Relaxed structures: R-3m Ca2AsI(0001) on Fd-3m Si(100)

8 cells of Ca2AsI(0001) on 9 of Si(100), with [11-20] along [01-3]; the film is strained by +3.6% and −3.2% in the plane and +0.2% along its normal. The learned potential PET-MAD placed the film on the substrate, for up to three pairs of terminations. DFT then relaxed up to 6 Å on each side of the interface, with the rest of the substrate held and the rest of the film rigid, and the same atoms of each slab alone.

The interface (24 As, 48 Ca, 18 H, 24 I and 153 Si atoms), relaxed in r2SCAN+rVV10:
267
Lattice="3.8403 7.6806 0 -15.3612 3.8403 0 0 0 60.48" pbc="T T F"
H -5.758 1.659 7.228
H -1.917 1.659 7.228
H -13.438 5.5 7.228
H -9.598 5.5 7.228
H -5.758 5.5 7.228
H -1.917 5.5 7.228
H 1.923 5.5 7.228
H -9.598 9.34 7.228
H -5.758 9.34 7.228
H -13.447 3.691 8.378
H -9.606 3.691 8.378
H -5.766 3.69 8.378
H -1.926 3.691 8.378
H -13.447 7.531 8.378
H -9.606 7.531 8.378
H -5.766 7.531 8.378
H -1.926 7.531 8.378
H 1.915 7.531 8.378
Si -5.761 2.223 8.602
Si -1.92 2.223 8.602
Si -13.441 6.063 8.602
Si -9.601 6.063 8.602
Si -5.761 6.063 8.602
Si -1.92 6.063 8.602
Si 1.92 6.063 8.602
Si -9.601 9.904 8.602
Si -5.761 9.904 8.602
Si -3.842 1.895 9.893
Si -0.001 1.895 9.893
Si -11.522 5.736 9.893
Si -7.682 5.736 9.893
Si -3.842 5.736 9.893
Si -0.001 5.736 9.893
Si -11.522 9.576 9.893
Si -7.682 9.576 9.893
Si -3.842 9.576 9.893
Si -11.521 3.818 11.25
Si -7.68 3.818 11.25
Si -3.84 3.818 11.25
Si 0 3.818 11.25
Si -11.521 7.658 11.25
Si -7.68 7.658 11.25
Si -3.84 7.658 11.25
Si 0 7.658 11.25
Si -11.521 11.498 11.25
Si -13.441 3.842 12.606
Si -9.601 3.842 12.606
Si -5.761 3.842 12.606
Si -1.921 3.842 12.606
Si 1.92 3.842 12.606
Si -9.601 7.683 12.606
Si -5.761 7.683 12.606
Si -1.921 7.683 12.606
Si 1.92 7.683 12.606
Si -5.76 1.92 13.96
Si -1.92 1.92 13.96
Si -13.441 5.76 13.96
Si -9.601 5.76 13.96
Si -5.76 5.76 13.96
Si -1.92 5.76 13.96
Si 1.92 5.76 13.96
Si -9.601 9.601 13.96
Si -5.76 9.601 13.96
Si -7.681 1.92 15.318
Si -3.84 1.92 15.318
Si 0 1.92 15.318
Si -11.521 5.76 15.318
Si -7.681 5.76 15.318
Si -3.84 5.76 15.318
Si 0 5.76 15.318
Si -11.521 9.601 15.318
Si -7.681 9.601 15.318
Si 0 0 16.676
Si -11.521 3.84 16.676
Si -7.681 3.84 16.676
Si -3.84 3.84 16.676
Si 0 3.84 16.676
Si -11.521 7.681 16.676
Si -7.681 7.681 16.676
Si -3.84 7.681 16.676
Si 0 7.681 16.676
Si -13.441 3.84 18.033
Si -9.601 3.84 18.033
Si -5.76 3.84 18.033
Si -1.92 3.84 18.033
Si 1.92 3.84 18.033
Si -9.601 7.681 18.033
Si -5.76 7.681 18.033
Si -1.92 7.681 18.033
Si 1.92 7.681 18.033
Si -5.76 1.92 19.391
Si -1.92 1.92 19.391
Si -13.441 5.76 19.391
Si -9.601 5.76 19.391
Si -5.76 5.76 19.391
Si -1.92 5.76 19.391
Si 1.92 5.76 19.391
Si -9.601 9.601 19.391
Si -5.76 9.601 19.391
Si -7.681 1.92 20.749
Si -3.84 1.92 20.749
Si 0 1.92 20.749
Si -11.521 5.76 20.749
Si -7.681 5.76 20.749
Si -3.84 5.76 20.749
Si 0 5.76 20.749
Si -11.521 9.601 20.749
Si -7.681 9.601 20.749
Si 0 0 22.107
Si -11.521 3.84 22.107
Si -7.681 3.84 22.107
Si -3.84 3.84 22.107
Si 0 3.84 22.107
Si -11.521 7.681 22.107
Si -7.681 7.681 22.107
Si -3.84 7.681 22.107
Si 0 7.681 22.107
Si -13.441 3.84 23.464
Si -9.601 3.84 23.464
Si -5.76 3.84 23.464
Si -1.92 3.84 23.464
Si 1.92 3.84 23.464
Si -9.601 7.681 23.464
Si -5.76 7.681 23.464
Si -1.92 7.681 23.464
Si 1.92 7.681 23.464
Si -5.76 1.92 24.822
Si -1.92 1.92 24.822
Si -13.441 5.76 24.822
Si -9.601 5.76 24.822
Si -5.76 5.76 24.822
Si -1.92 5.76 24.822
Si 1.92 5.76 24.822
Si -9.601 9.601 24.822
Si -5.76 9.601 24.822
Si -0.005 1.855 26.179
Si -3.835 2.006 26.192
Si -7.689 5.705 26.167
Si -0.005 5.696 26.175
Si -11.499 5.82 26.168
Si -3.827 5.811 26.18
Si -7.683 9.528 26.158
Si -3.852 9.551 26.221
Si -11.518 9.684 26.186
Si -11.49 3.821 27.401
Si 0.028 7.686 27.405
Si -0.108 3.727 27.537
Si -7.746 7.595 27.544
Si -11.426 7.791 27.515
Si -7.747 3.795 27.552
Si -3.765 3.97 27.594
Si -0.002 0.021 27.679
Si -3.772 7.654 27.658
Si -13.439 7.671 28.676
Si -5.793 3.948 28.808
Si -13.29 3.753 28.861
Si -1.732 7.546 28.93
Si -5.79 7.555 28.91
Si 1.802 7.854 28.93
Si -9.681 3.979 28.952
Si -9.599 7.67 29.047
Si -1.903 3.859 29.12
Si -6.681 9.588 29.598
Si -5.004 1.962 29.815
Si -12.603 5.788 29.8
Si 1.194 5.765 29.777
Si -6.53 5.724 30.239
Si -8.892 9.607 30.324
Si -2.641 1.954 30.49
Si -10.237 5.799 30.453
Si -1.114 5.756 30.476
I -7.044 1.805 31.647
I -4.315 5.32 31.571
I -12.198 9.44 31.595
I -14.232 5.595 31.804
Ca -7.47 6.917 33.327
Ca -9.377 3.266 33.449
Ca -0.909 3.276 33.54
Ca -11.81 6.899 33.477
Ca 1.128 7.043 33.534
Ca -9.835 10.722 33.478
Ca -5.001 3.134 33.675
Ca -2.988 7.028 33.66
As -5.37 8.324 34.816
As -0.555 0.622 34.94
As -11.588 4.396 34.937
As -7.274 4.485 34.943
As -9.659 8.211 34.878
As 1.331 4.453 34.975
As -2.947 4.489 35.134
As -0.969 8.319 35.112
Ca -7.555 9.535 36.33
Ca -11.876 9.572 36.342
Ca -7.127 1.938 36.405
Ca -13.809 5.747 36.367
Ca -9.485 5.73 36.378
Ca -5.201 5.822 36.399
Ca -2.681 1.908 36.49
Ca -0.776 5.743 36.494
I -9.303 3.198 38.655
I -4.982 3.198 38.655
I -0.662 3.198 38.655
I -11.703 7.038 38.655
I -7.382 7.038 38.655
I -3.062 7.038 38.655
I 1.258 7.038 38.655
I -9.783 10.879 38.655
Ca -0.526 0.625 40.917
Ca -11.567 4.465 40.917
Ca -7.247 4.465 40.917
Ca -2.927 4.465 40.917
Ca 1.394 4.465 40.917
Ca -9.647 8.306 40.917
Ca -5.327 8.306 40.917
Ca -1.007 8.306 40.917
As -7.063 1.918 42.362
As -2.743 1.918 42.362
As -13.784 5.758 42.362
As -9.463 5.758 42.362
As -5.143 5.758 42.362
As -0.823 5.758 42.362
As -11.863 9.598 42.362
As -7.543 9.598 42.362
Ca -9.28 3.209 43.807
Ca -4.959 3.209 43.807
Ca -0.639 3.209 43.807
Ca -11.68 7.05 43.807
Ca -7.359 7.05 43.807
Ca -3.039 7.05 43.807
Ca 1.281 7.05 43.807
Ca -9.76 10.89 43.807
I -0.502 0.638 46.07
I -11.543 4.478 46.07
I -7.222 4.478 46.07
I -2.902 4.478 46.07
I 1.418 4.478 46.07
I -9.623 8.319 46.07
I -5.302 8.319 46.07
I -0.982 8.319 46.07
Ca -7.104 1.956 48.282
Ca -13.824 5.796 48.282
Ca -5.184 5.796 48.282
Ca -11.904 9.636 48.282
Ca -2.677 1.883 48.358
Ca -9.397 5.723 48.358
Ca -0.757 5.723 48.358
Ca -7.477 9.563 48.358
As -4.926 3.226 49.616
As -11.647 7.067 49.616
As -3.006 7.067 49.616
As -9.727 10.907 49.616
As -9.271 3.207 49.898
As -0.63 3.207 49.898
As -7.351 7.047 49.898
As 1.29 7.047 49.898
Ca -11.584 4.601 51.116
Ca -2.944 4.601 51.116
Ca -9.664 8.441 51.116
Ca -1.023 8.441 51.116
Ca -0.275 0.565 51.301
Ca -6.996 4.405 51.301
Ca 1.645 4.405 51.301
Ca -5.076 8.245 51.301
I -6.821 1.893 53.312
I -13.542 5.733 53.312
I -4.901 5.733 53.312
I -11.622 9.573 53.312

The strained slab of R-3m Ca2AsI(0001) alone (24 As, 48 Ca and 24 I atoms), relaxed in r2SCAN+rVV10:
96
Lattice="3.8403 7.6806 0 -15.3612 3.8403 0 0 0 35.84" pbc="T T F"
I -7.237 1.934 6.968
I -13.958 5.774 6.968
I -5.317 5.774 6.968
I -12.037 9.614 6.968
Ca -5.125 3.247 8.988
Ca -11.846 7.088 8.988
Ca -3.205 7.088 8.988
Ca -9.926 10.928 8.988
Ca -9.175 3.045 9.185
Ca -0.534 3.045 9.185
Ca -7.255 6.885 9.185
Ca 1.386 6.885 9.185
As -11.487 4.443 10.374
As -2.847 4.443 10.374
As -9.567 8.283 10.374
As -0.927 8.283 10.374
As -0.475 0.583 10.666
As -7.196 4.424 10.666
As 1.445 4.424 10.666
As -5.276 8.264 10.666
Ca -2.722 1.926 11.915
Ca -9.442 5.766 11.915
Ca -0.802 5.766 11.915
Ca -7.522 9.607 11.915
Ca -6.935 1.852 11.991
Ca -13.656 5.692 11.991
Ca -5.015 5.692 11.991
Ca -11.736 9.533 11.991
I -9.219 3.171 14.212
I -4.899 3.171 14.212
I -0.579 3.171 14.212
I -11.619 7.011 14.212
I -7.299 7.011 14.212
I -2.979 7.011 14.212
I 1.342 7.011 14.212
I -9.699 10.851 14.212
Ca -0.443 0.598 16.475
Ca -11.484 4.438 16.475
Ca -7.164 4.438 16.475
Ca -2.843 4.438 16.475
Ca 1.477 4.438 16.475
Ca -9.564 8.278 16.475
Ca -5.243 8.278 16.475
Ca -0.923 8.278 16.475
As -6.98 1.89 17.92
As -2.659 1.89 17.92
As -13.7 5.731 17.92
As -9.38 5.731 17.92
As -5.06 5.731 17.92
As -0.739 5.731 17.92
As -11.78 9.571 17.92
As -7.46 9.571 17.92
Ca -9.196 3.182 19.365
Ca -4.876 3.182 19.365
Ca -0.555 3.182 19.365
Ca -11.596 7.022 19.365
Ca -7.276 7.022 19.365
Ca -2.956 7.022 19.365
Ca 1.365 7.022 19.365
Ca -9.676 10.863 19.365
I -0.418 0.611 21.627
I -11.459 4.451 21.627
I -7.139 4.451 21.627
I -2.819 4.451 21.627
I 1.502 4.451 21.627
I -9.539 8.291 21.627
I -5.219 8.291 21.627
I -0.898 8.291 21.627
Ca -7.02 1.929 23.84
Ca -13.741 5.769 23.84
Ca -5.1 5.769 23.84
Ca -11.821 9.609 23.84
Ca -2.593 1.855 23.916
Ca -9.314 5.695 23.916
Ca -0.673 5.695 23.916
Ca -7.394 9.536 23.916
As -4.843 3.199 25.173
As -11.563 7.039 25.173
As -2.923 7.039 25.173
As -9.643 10.879 25.173
As -9.188 3.179 25.455
As -0.547 3.179 25.455
As -7.268 7.019 25.455
As 1.373 7.019 25.455
Ca -11.501 4.573 26.673
Ca -2.86 4.573 26.673
Ca -9.581 8.414 26.673
Ca -0.94 8.414 26.673
Ca -0.192 0.537 26.859
Ca -6.913 4.377 26.859
Ca 1.728 4.377 26.859
Ca -4.992 8.218 26.859
I -6.738 1.865 28.869
I -13.459 5.706 28.869
I -4.818 5.706 28.869
I -11.538 9.546 28.869
